Relaxed structures: Si0.03125Ge0.96875/Si0.125Ge0.875 on Si0.375Ge0.625(001)

Each layer is strained to the substrate's lattice, and an alloy is one quasirandom cell.

A superlattice of the two layers (Ge87Si9), relaxed in r2SCAN:
96
Lattice="7.8743 0 0 0 7.8743 0 0 0 34.078" pbc="T T T"
Ge 3.936 0.028 0.693
Ge 0.007 3.94 0.703
Ge 3.929 3.909 0.665
Si 0 7.872 0.714
Ge 1.945 0.003 2.106
Ge 5.929 0.003 2.104
Ge 1.976 3.933 2.124
Ge 5.897 3.933 2.11
Ge 1.965 1.965 3.549
Ge 5.909 1.967 3.544
Ge 1.972 5.909 3.541
Ge 5.901 5.906 3.536
Ge 3.938 1.965 4.972
Ge 7.873 1.97 4.977
Ge 3.938 5.909 4.973
Ge 7.873 5.903 4.966
Ge 3.938 0 6.404
Ge 0 3.939 6.402
Ge 3.937 3.937 6.405
Ge 7.873 7.872 6.4
Ge 1.964 3.938 7.836
Ge 5.91 3.938 7.836
Ge 1.968 7.873 7.831
Ge 5.906 7.873 7.831
Ge 1.964 1.966 9.265
Ge 5.91 1.965 9.264
Ge 1.965 5.908 9.266
Ge 5.91 5.908 9.264
Ge 7.873 1.943 10.706
Ge 3.938 1.972 10.689
Ge 3.938 5.902 10.688
Ge 7.873 5.931 10.705
Si 0 -0.001 12.102
Ge 3.941 3.938 12.128
Ge 7.872 3.937 12.112
Ge 3.938 7.873 12.109
Ge 1.96 3.938 13.544
Ge 1.938 7.873 13.504
Ge 5.937 7.873 13.505
Ge 5.916 3.938 13.557
Ge 5.918 1.949 14.962
Ge 1.958 1.956 14.952
Ge 1.955 5.918 14.957
Ge 5.921 5.925 14.967
Ge 0.006 1.934 16.406
Ge 3.933 1.953 16.368
Ge 0.006 5.94 16.42
Ge 3.933 5.921 16.369
Si 0.028 0.007 17.829
Ge 3.909 0 17.819
Ge 0.001 3.93 17.803
Ge 3.937 3.938 17.777
Si 1.947 0.005 19.201
Ge 5.93 0.006 19.199
Ge 1.976 3.932 19.216
Ge 5.898 3.933 19.216
Ge 1.994 1.938 20.625
Ge 5.88 1.965 20.648
Ge 1.963 5.936 20.603
Ge 5.911 5.911 20.628
Ge 0.004 1.967 22.042
Si 3.932 1.961 22.036
Ge 3.932 5.915 22.036
Ge 0.005 5.909 22.055
Ge 3.937 0.029 23.442
Ge 3.933 3.91 23.436
Ge 0 0.009 23.478
Ge 0.005 3.93 23.473
Ge 1.98 0.011 24.886
Ge 5.895 0.011 24.886
Ge 1.976 3.928 24.891
Ge 5.9 3.928 24.891
Ge 1.995 1.966 26.332
Ge 5.881 1.962 26.337
Ge 1.971 5.909 26.301
Ge 5.904 5.914 26.307
Ge 0.004 1.938 27.743
Si 3.934 1.966 27.726
Ge 0.005 5.937 27.744
Ge 3.933 5.908 27.727
Ge 3.91 0.029 29.131
Ge 0 3.932 29.139
Ge 3.937 3.908 29.12
Si 0.025 0.006 29.155
Si 1.949 0.009 30.519
Ge 5.926 0.01 30.52
Ge 1.97 3.926 30.556
Ge 5.903 3.926 30.558
Ge 1.964 5.944 31.924
Ge 1.985 1.928 31.958
Ge 5.888 1.955 31.986
Ge 5.908 5.917 31.95
Ge 0.005 1.935 33.394
Si 3.93 1.954 33.358
Ge 0.005 5.939 33.381
Ge 3.93 5.92 33.357
